Relaxed surfaces of BaSi (Cmcm)

Miller indices refer to the conventional cell with roughly a = 5.1 Å, b = 12.0 Å, c = 4.1 Å. A slab's termination, or an adsorbate's site, needn't be the most stable one. Unless it was free, the lattice is the bulk crystal's, which may come from another functional.

A (010) slab (6 Ba and 6 Si atoms), relaxed in r2SCAN:
12
Lattice="4.1459 0 0 0 5.0629 0 0 0 31.2072" pbc="T T F"
Ba 1.036 0 7.91
Si 3.109 2.531 8.896
Si 1.036 2.531 10.272
Ba 3.109 0 11.258
Ba 1.036 2.531 13.928
Si 3.109 0 14.91
Si 1.036 0 16.297
Ba 3.109 2.531 17.28
Ba 1.036 0 19.949
Si 3.109 2.531 20.936
Si 1.036 2.531 22.311
Ba 3.109 0 23.297
